Relaxed crystal structures

BiGaO2 (P63/mmc), relaxed in r2SCAN+rVV10:
{"group": "P6_3/mmc", "cell": {"a": 3.112, "c": 26.597}, "sites": [["Bi", "2a", 0, 0, 0], ["Bi", "2b", 0, 0, 0.25], ["Ga", "4f", "1/3", "2/3", 0.1265], ["O", "4e", 0, 0, 0.0896], ["O", "4f", "1/3", "2/3", 0.6637]]}

BiGaO2 (P-3), relaxed in r2SCAN+rVV10:
{"group": "P-3", "cell": {"a": 4.977, "c": 18.391}, "sites": [["Ga", "2d", "1/3", "2/3", 0.0182], ["Ga", "2c", 0, 0, 0.1134], ["Ga", "2d", "2/3", "1/3", 0.1315], ["O", "6g", 0.357, 0.3293, 0.061], ["O", "6g", 0.3206, 0.0206, 0.1829], ["Bi", "2d", "1/3", "2/3", 0.2387], ["Bi", "2c", 0, 0, 0.3673], ["Bi", "2d", "2/3", "1/3", 0.4424]]}

BiGaO2 (Pna21), relaxed in r2SCAN+rVV10:
{"group": "Pna2_1", "cell": {"a": 6.002, "b": 7.667, "c": 5.577}, "sites": [["Bi", "4a", 0.5595, 0.0769, 0.5], ["Ga", "4a", -0.0152, 0.1262, 0.0519], ["O", "4a", -0.0083, 0.0787, 0.379], ["O", "4a", 0.2797, 0.2016, 0.9827]]}

BiGaO2 (P21/c), relaxed in r2SCAN+rVV10:
{"group": "P2_1/c", "cell": {"a": 25.994, "b": 5.098, "c": 5.422, "beta": 90.51}, "sites": [["O", "4e", 0.0268, 0.8485, 0.3352], ["Ga", "4e", 0.04, -0.0005, 0.6989], ["O", "4e", 0.0685, 0.3045, 0.4735], ["Ga", "4e", 0.0966, -0.0023, 0.2469], ["O", "4e", 0.1089, 0.8492, 0.6095], ["O", "4e", 0.1641, 0.3515, 0.7877], ["Ga", "4e", 0.1748, 0.4865, 0.139], ["O", "4e", 0.2019, 0.8064, 0.9134], ["O", "4e", 0.2478, 0.3811, 0.083], ["Bi", "4e", 0.2527, 0.5205, 0.6972], ["Bi", "4e", 0.3765, 0.001, 0.7536], ["Bi", "4e", 0.445, 0.5004, 0.7513]]}

BiGaO2 (P-1), relaxed in r2SCAN+rVV10:
{"group": "P-1", "cell": {"a": 5.022, "b": 8.737, "c": 18.822, "alpha": 85.81, "beta": 103.64, "gamma": 90}, "sites": [["Ga", "2i", 0.0171, 0.3308, 0.0188], ["Ga", "2i", 0.5169, 0.8307, 0.0188], ["Ga", "2i", 0.1003, -0.0176, 0.1133], ["Ga", "2i", 0.6005, 0.482, 0.1133], ["Ga", "2i", 0.6167, 0.1465, 0.1318], ["Ga", "2i", 0.1167, 0.6461, 0.1319], ["O", "2i", 0.2465, 0.1555, 0.0609], ["O", "2i", 0.7466, 0.6555, 0.0611], ["O", "2i", 0.7105, 0.0043, 0.0611], ["O", "2i", 0.2106, 0.5045, 0.0611], ["O", "2i", 0.2058, 0.8118, 0.0613], ["O", "2i", 0.7055, 0.3117, 0.0611], ["O", "2i", 0.4721, -0.0175, 0.183], ["O", "2i", 0.9721, 0.482, 0.1829], ["O", "2i", 0.991, 0.1212, 0.183], ["O", "2i", 0.4912, 0.621, 0.1832], ["O", "2i", 1.0233, 0.8109, 0.1831], ["O", "2i", 0.5219, 0.3111, 0.1827], ["Bi", "2i", 0.2092, 0.2962, 0.2376], ["Bi", "2i", 0.7093, 0.7965, 0.2371], ["Bi", "2i", 0.4666, 0.5191, 0.4179], ["Bi", "2i", 0.8639, 0.2655, 0.4015], ["Bi", "2i", 0.4659, 1.0069, 0.4178], ["Bi", "2i", 0.9104, 0.7602, 0.4359]]}

BiGaO2 (Ibam), relaxed in r2SCAN+rVV10:
{"group": "Ibam", "cell": {"a": 8.096, "b": 8.554, "c": 25.42}, "sites": [["Bi", "8j", 0.1665, 0.1712, 0], ["O", "8j", 0.1516, 0.4294, 0], ["Ga", "8i", 0, 0.5, 0.064], ["O", "16k", 0.3659, 0.1941, 0.0561], ["Ga", "16k", 0.3404, 0.3625, 0.0987], ["O", "8h", 0, 0, 0.0822], ["O", "16k", 0.1324, 0.3967, 0.1152], ["Bi", "16k", 0.3472, 0.3544, 0.2164]]}

BiGa3O6 (P-3), no spin, relaxed in r2SCAN+rVV10:
{"group": "P-3", "cell": {"a": 5.03, "c": 11.13}, "sites": [["Ga", "2d", "1/3", "2/3", 0.0309], ["Ga", "2c", 0, 0, 0.186], ["Ga", "2d", "2/3", "1/3", 0.2158], ["O", "6g", 0.3573, 0.3298, 0.1002], ["O", "6g", 0.3212, 0.0213, 0.3001], ["Bi", "2d", "1/3", "2/3", 0.3897]]}

BiGa3O6 (P21/c), no spin, relaxed in r2SCAN+rVV10:
{"group": "P2_1/c", "cell": {"a": 16.329, "b": 5.062, "c": 5.406, "beta": 90.88}, "sites": [["O", "4e", 0.0428, 0.8487, 0.3363], ["Ga", "4e", 0.0638, -0.0007, 0.6991], ["O", "4e", 0.1099, 0.3042, 0.4752], ["Ga", "4e", 0.1548, 0.9986, 0.251], ["O", "4e", 0.1741, 0.8489, 0.6122], ["O", "4e", 0.263, 0.3504, 0.7935], ["Ga", "4e", 0.2794, 0.4887, 0.1443], ["O", "4e", 0.3219, 0.8055, 0.9212], ["O", "4e", 0.3975, 0.3844, 0.0942], ["Bi", "4e", 0.4039, 0.5218, 0.7072]]}

BiGaO2 (P21), relaxed in r2SCAN+rVV10:
{"group": "P2_1", "cell": {"a": 27.965, "b": 5.035, "c": 5.253, "beta": 96.05}, "sites": [["O", "2a", 0.0263, 0.6514, 0.4276], ["O", "2a", 0.0263, 0.849, 0.9276], ["Ga", "2a", 0.0371, -0.0012, 0.5765], ["Ga", "2a", 0.0371, 0.5014, 0.0764], ["O", "2a", 0.0642, 0.2013, 0.3208], ["O", "2a", 0.0643, 0.2989, 0.8207], ["Ga", "2a", 0.0936, 1.0027, 0.0553], ["Ga", "2a", 0.0937, 0.4974, 0.555], ["O", "2a", 0.1053, 0.8578, 0.6863], ["O", "2a", 0.1052, 0.6422, 0.1862], ["O", "2a", 0.1545, 0.3594, 0.7178], ["O", "2a", 0.1542, 0.1411, 0.2178], ["Ga", "2a", 0.1644, 0.4908, 0.0835], ["Ga", "2a", 0.1643, 0.0086, 0.5828], ["O", "2a", 0.194, 0.7998, 0.8867], ["O", "2a", 0.1938, 0.7002, 0.3853], ["O", "2a", 0.2348, 0.3757, 0.0735], ["O", "2a", 0.2342, 0.1217, 0.5718], ["Bi", "2a", 0.2427, 0.523, 0.6882], ["Bi", "2a", 0.2432, 0.9748, 0.1889], ["Bi", "2a", 0.3516, 0.9954, 0.802], ["Bi", "2a", 0.3777, 0.4952, 0.1633], ["Bi", "2a", 0.4376, -0.0065, 0.507], ["Bi", "2a", 0.4675, 0.4936, 0.8717]]}

BiGaO2 (P-1), relaxed in r2SCAN+rVV10:
{"group": "P-1", "cell": {"a": 29.176, "b": 4.959, "c": 5.349, "alpha": 89.98, "beta": 90.12, "gamma": 90.14}, "sites": [["O", "2i", 0.0244, 0.8483, 0.3367], ["O", "2i", 0.0244, 0.6521, 0.8365], ["Ga", "2i", 0.0359, 0.001, 0.6935], ["Ga", "2i", 0.0359, 0.5002, 0.1935], ["O", "2i", 0.0621, 0.3049, 0.4706], ["O", "2i", 0.062, 0.1967, 0.9711], ["Ga", "2i", 0.0883, 1.0012, 0.2468], ["Ga", "2i", 0.0882, 0.5014, 0.7466], ["O", "2i", 0.0995, 0.8498, 0.6041], ["O", "2i", 0.0995, 0.6534, 0.1043], ["O", "2i", 0.1485, 0.3514, 0.7837], ["O", "2i", 0.149, 0.152, 0.2827], ["Ga", "2i", 0.1588, 0.4906, 0.1273], ["Ga", "2i", 0.1587, 0.0146, 0.6289], ["O", "2i", 0.1848, 0.8085, 0.9062], ["O", "2i", 0.1847, 0.6953, 0.4074], ["O", "2i", 0.226, 0.3848, 1.0718], ["O", "2i", 0.2257, 0.1241, 0.5737], ["Bi", "2i", 0.2322, 0.531, 0.686], ["Bi", "2i", 0.2314, 0.9776, 0.1881], ["Bi", "2i", 0.3441, 0.9987, 0.8033], ["Bi", "2i", 0.3447, 0.4974, 1.1733], ["Bi", "2i", 0.4445, -0.0019, 0.6734], ["Bi", "2i", 0.4451, 0.4994, 0.3053]]}

BiGaO2 (P1), relaxed in r2SCAN+rVV10:
{"group": "P1", "cell": {"a": 44.076, "b": 4.946, "c": 5.313, "alpha": 89.58, "beta": 88.33, "gamma": 89.75}, "sites": [["O", "1a", 0.9011, 0.649, 0.255], ["O", "1a", 0.9009, 0.848, 0.7557], ["Ga", "1a", 0.8943, 0.5093, 0.9133], ["Ga", "1a", 0.8943, 0.9859, 0.4115], ["O", "1a", 0.8767, 0.1939, 0.1383], ["O", "1a", 0.8769, 0.3063, 0.6376], ["O", "1a", 0.8494, 0.6198, 0.9795], ["O", "1a", 0.8496, 0.8797, 0.4785], ["Bi", "1a", 0.8451, 0.4732, 0.368], ["Bi", "1a", 0.8455, 0.0281, 0.8656], ["O", "1a", 0.9837, 0.1468, 0.6799], ["O", "1a", 0.9837, 0.3432, 0.1799], ["Ga", "1a", 0.9761, -0.0058, 0.3255], ["Ga", "1a", 0.9761, 0.4949, 0.8257], ["O", "1a", 0.9586, 0.6919, 0.5525], ["O", "1a", 0.9586, 0.8, 0.0526], ["Ga", "1a", 0.941, -0.0029, 0.7809], ["Ga", "1a", 0.9411, 0.4974, 0.2811], ["O", "1a", 0.9336, 0.1486, 0.4259], ["O", "1a", 0.9336, 0.3449, 0.9258], ["O", "1a", 0.0161, 0.8417, 0.3451], ["O", "1a", 0.0161, 0.6455, 0.8451], ["Ga", "1a", 0.0237, -0.0055, 0.6997], ["Ga", "1a", 0.0237, 0.4936, 0.1995], ["O", "1a", 0.0412, 0.2964, 0.4723], ["O", "1a", 0.0412, 0.1889, 0.9719], ["Ga", "1a", 0.0586, -0.0083, 0.2448], ["Ga", "1a", 0.0586, 0.4909, 0.7446], ["O", "1a", 0.0662, 0.8399, 0.5989], ["O", "1a", 0.0662, 0.6436, 0.099], ["O", "1a", 0.0986, 0.3381, 0.7645], ["O", "1a", 0.0986, 0.1426, 0.2644], ["Ga", "1a", 0.1062, 0.4914, 0.1186], ["Ga", "1a", 0.1062, -0.01, 0.6186], ["O", "1a", 0.1236, 0.7929, 0.8916], ["O", "1a", 0.1235, 0.6857, 0.3912], ["Ga", "1a", 0.1411, 0.488, 0.6636], ["Ga", "1a", 0.141, -0.0122, 0.1638], ["O", "1a", 0.149, 0.3361, 1.0179], ["O", "1a", 0.1488, 0.1404, 0.518], ["O", "1a", 0.1808, 0.8339, 0.1838], ["O", "1a", 0.1808, 0.6387, 0.6808], ["Ga", "1a", 0.1889, -0.0118, 0.5369], ["Ga", "1a", 0.189, 0.4849, 1.038], ["O", "1a", 0.207, 0.2886, 0.3102], ["O", "1a", 0.2068, 0.1787, 0.8088], ["Ga", "1a", 0.223, -0.0248, 0.0849], ["Ga", "1a", 0.2232, 0.4899, 0.5882], ["O", "1a", 0.2317, 0.833, 0.4313], ["O", "1a", 0.2305, 0.6325, 0.9327], ["O", "1a", 0.2653, 0.3738, 0.5806], ["O", "1a", 0.2655, 0.0802, 0.0776], ["Bi", "1a", 0.2823, 0.4742, 0.9714], ["Bi", "1a", 0.2815, -0.0059, 0.4594], ["O", "1a", 0.3532, 0.8486, 0.6295], ["O", "1a", 0.3321, 0.709, 0.1474], ["Bi", "1a", 0.3508, 0.4731, 0.4501], ["Bi", "1a", 0.3518, 1.0454, 0.98], ["O", "1a", 0.3218, 0.2957, 0.7516], ["O", "1a", 0.3162, 0.2365, 0.2503], ["Bi", "1a", 0.4257, 0.0217, 0.5047], ["Bi", "1a", 0.4241, 0.5245, 0.8744], ["Bi", "1a", 0.4924, 0.0214, 0.3626], ["Bi", "1a", 0.4903, 0.5225, 0.9944], ["Bi", "1a", 0.5636, 0.0235, 0.9267], ["Bi", "1a", 0.5653, 0.5201, 0.2946], ["Bi", "1a", 0.6302, 0.0181, 0.7792], ["Bi", "1a", 0.6319, 0.5211, 0.4105], ["Bi", "1a", 0.7044, 0.0191, 0.4216], ["Bi", "1a", 0.7038, 0.5154, 0.7912], ["Bi", "1a", 0.7708, 0.012, 0.2752], ["Bi", "1a", 0.7703, 0.5158, 0.9042]]}

BiGaO2 (P21/c), relaxed in r2SCAN+rVV10:
{"group": "P2_1/c", "cell": {"a": 9.409, "b": 5.896, "c": 5.031, "beta": 102.96}, "sites": [["Bi", "4e", 0.1532, 0.0842, 0.3102], ["Ga", "4e", 0.4921, 0.6254, 0.7335], ["O", "4e", 0.3831, 0.1209, 0.3779], ["O", "4e", 0.392, 0.6258, 0.3573]]}

BiGaO2 (P1), relaxed in r2SCAN+rVV10:
{"group": "P1", "cell": {"a": 41.606, "b": 5.006, "c": 5.35, "alpha": 89.4, "beta": 88.63, "gamma": 89.16}, "sites": [["O", "1a", 0.9011, 0.649, 0.255], ["O", "1a", 0.9019, 0.8496, 0.7531], ["Ga", "1a", 0.8948, 0.5128, 0.9069], ["Ga", "1a", 0.8948, 0.9885, 0.4091], ["O", "1a", 0.8769, 0.1964, 0.1332], ["O", "1a", 0.8771, 0.3083, 0.6362], ["O", "1a", 0.8479, 0.628, 0.9698], ["O", "1a", 0.8479, 0.8911, 0.475], ["Bi", "1a", 0.8449, 0.4859, 0.36], ["Bi", "1a", 0.8437, 0.0349, 0.8624], ["O", "1a", 0.9884, 0.1405, 0.6836], ["O", "1a", 0.9885, 0.3379, 0.183], ["Ga", "1a", 0.9805, 0.9899, 0.3261], ["Ga", "1a", 0.9805, 0.4889, 0.8261], ["O", "1a", 0.9622, 0.6883, 0.5533], ["O", "1a", 0.962, 0.7965, 0.0552], ["Ga", "1a", 0.9441, 0.9967, 0.7825], ["Ga", "1a", 0.9441, 0.4952, 0.2822], ["O", "1a", 0.9362, 0.1478, 0.4249], ["O", "1a", 0.9362, 0.3446, 0.9256], ["O", "1a", 0.0225, 0.8333, 0.3481], ["O", "1a", 0.0225, 0.6375, 0.8486], ["Ga", "1a", 0.0308, 0.985, 0.7052], ["Ga", "1a", 0.0308, 0.4854, 0.205], ["O", "1a", 0.0487, 0.2857, 0.4781], ["O", "1a", 0.0488, 0.1786, 0.9772], ["Ga", "1a", 0.067, 0.9786, 0.2493], ["Ga", "1a", 0.067, 0.4791, 0.7492], ["O", "1a", 0.075, 0.8272, 0.606], ["O", "1a", 0.075, 0.6306, 0.1061], ["O", "1a", 0.1091, 0.3222, 0.7717], ["O", "1a", 0.1091, 0.1273, 0.2719], ["Ga", "1a", 0.1174, 0.4748, 0.1279], ["Ga", "1a", 0.1173, 0.9745, 0.628], ["O", "1a", 0.1351, 0.775, 0.9013], ["O", "1a", 0.1351, 0.6681, 0.4005], ["Ga", "1a", 0.1535, 0.4676, 0.6718], ["Ga", "1a", 0.1534, 0.9688, 0.1723], ["O", "1a", 0.1618, 0.3162, 0.0291], ["O", "1a", 0.1617, 0.1201, 0.5293], ["O", "1a", 0.1952, 0.8111, 0.1947], ["O", "1a", 0.1952, 0.616, 0.6919], ["Ga", "1a", 0.2042, 0.9639, 0.5503], ["Ga", "1a", 0.2041, 0.4626, 0.0515], ["O", "1a", 0.2228, 0.2635, 0.3233], ["O", "1a", 0.2226, 0.1543, 0.8219], ["Ga", "1a", 0.2394, 0.9484, 0.098], ["Ga", "1a", 0.2397, 0.4636, 0.6009], ["O", "1a", 0.2484, 0.805, 0.4454], ["O", "1a", 0.2472, 0.6072, 0.9465], ["O", "1a", 0.2841, 0.3444, 0.5975], ["O", "1a", 0.2843, 0.0499, 0.096], ["Bi", "1a", 0.3018, 0.4405, 0.9884], ["Bi", "1a", 0.3013, 0.9653, 0.4771], ["O", "1a", 0.374, 0.8055, 0.6573], ["O", "1a", 0.352, 0.6803, 0.1806], ["Bi", "1a", 0.3737, 0.4388, 0.4721], ["Bi", "1a", 0.3745, 0.0008, 1.0037], ["O", "1a", 0.344, 0.2625, 0.7749], ["O", "1a", 0.3378, 0.2046, 0.2718], ["Bi", "1a", 0.4426, 0.5159, -0.0611], ["Bi", "1a", 0.4645, 0.0018, 0.6113], ["Bi", "1a", 0.4996, 0.5351, 0.2685], ["Bi", "1a", 0.5256, 1.0035, 0.9279], ["Bi", "1a", 0.5633, 0.5402, 0.653], ["Bi", "1a", 0.5949, 0.993, 0.3101], ["Bi", "1a", 0.6218, 0.5298, 0.9903], ["Bi", "1a", 0.6535, 0.9839, 0.6479], ["Bi", "1a", 0.692, 0.5182, 0.38], ["Bi", "1a", 0.7161, 0.99, 1.0344], ["Bi", "1a", 0.753, 0.5233, 0.6993], ["Bi", "1a", 0.7735, 0.0128, 0.3626]]}

BiGaO2 (P-1), relaxed in r2SCAN+rVV10:
{"group": "P-1", "cell": {"a": 4.83, "b": 4.862, "c": 22.374, "alpha": 90.66, "beta": 94.21, "gamma": 103.38}, "sites": [["Bi", "1a", 0, 0, 0], ["Bi", "1e", 0.5, 0.5, 0], ["Bi", "2i", 0.0547, 0.4796, 0.3141], ["Bi", "2i", 0.1109, 0.2537, 0.542], ["Bi", "2i", 0.4203, 0.9812, 0.3861], ["Ga", "2i", 0.0458, 0.5168, 0.1229], ["Ga", "2i", 0.0776, 0.0247, 0.2037], ["Ga", "2i", 0.4267, 0.469, 0.7965], ["Ga", "2i", 0.4539, 0.9823, 0.877], ["O", "2i", 0.1332, 0.2367, 0.7406], ["O", "2i", 0.1859, 0.7298, 0.8139], ["O", "2i", 0.197, 0.2321, 0.861], ["O", "2i", 0.2256, 0.741, 0.9342], ["O", "2i", 0.2746, 0.7593, 0.0654], ["O", "2i", 0.3006, 0.2707, 0.1389], ["O", "2i", 0.3239, 0.7812, 0.1847], ["O", "2i", 0.3259, 0.3081, 0.2589]]}
